Crystal record: Zr2CoRh2Ni3 (F222)

Zr2CoRh2Ni3 was built from Zr2Rh3Ni3 (Pmmm; itself a constructed crystal) by replacing 33.3% of the Rh by Co in an ordered pattern.

VASP relaxed the cell in PBEsol, with PBE PAW potentials (Co, Ni, Zr_sv, Rh_pv), a 450 eV cutoff, Gaussian smearing of 0.1 eV. A copy was also relaxed with the machine-learned potential PET-OMat-S.

Computing times, on virtual CPUs of a shared Intel Xeon server
Method | k-points | One run
PBEsol (VASP) | 7×7×7 | 5.5 min on 16 CPUs
PET-OMat-S | n/a | under 1 s on 1 CPU
One run is the wall time to compute the 16-atom cell from scratch, at fixed geometry with those k-points, plus any analysis of its bands, orbitals and charges, which differs between methods.

Bulk Zr2CoRh2Ni3 was computed with parallel spins. At its relaxed geometry under PBEsol, one antiparallel start ends about 75 meV per magnetic atom higher, and no other order was tried.

data_Zr2CoRh2Ni3
_symmetry_space_group_name_H-M 'F222'
_symmetry_Int_Tables_number 22
_cell_length_a 7.581
_cell_length_b 7.616
_cell_length_c 14.891
_cell_angle_alpha 90
_cell_angle_beta 90
_cell_angle_gamma 90
loop_
_atom_site_label
_atom_site_fract_x
_atom_site_fract_y
_atom_site_fract_z
Ni1 0.25 0.25 0.0005
Ni2 0.0016 0.2475 0.6216
Zr1 0.2468 0.0023 0.6234
Co1 0 0 0.5
Rh1 0 0 0
Rh2 0 0 0.2489
Rh3 0.25 0.25 0.25
Co2 0.25 0.25 0.75

Formation energy (eV/atom): PBEsol gives −0.492, PET-OMat-S gives −0.488
Spin moment per atom (μB): PBEsol gives 0.21
Volume per atom (Å³): PBEsol gives 13.43, PET-OMat-S gives 13.96
Bulk modulus (GPa): PET-OMat-S gives 178

It has no band gap in PBEsol, and the states at the Fermi level are mainly Ni d, Co d and Rh d.

At 0 K, PET-OMat-S finds no imaginary vibration in a supercell of 64 atoms. Its PBEsol energy of mixing from Zr2Rh3Ni3 and Zr2Co3Ni3 in the Pmmm structure is +6 meV/atom.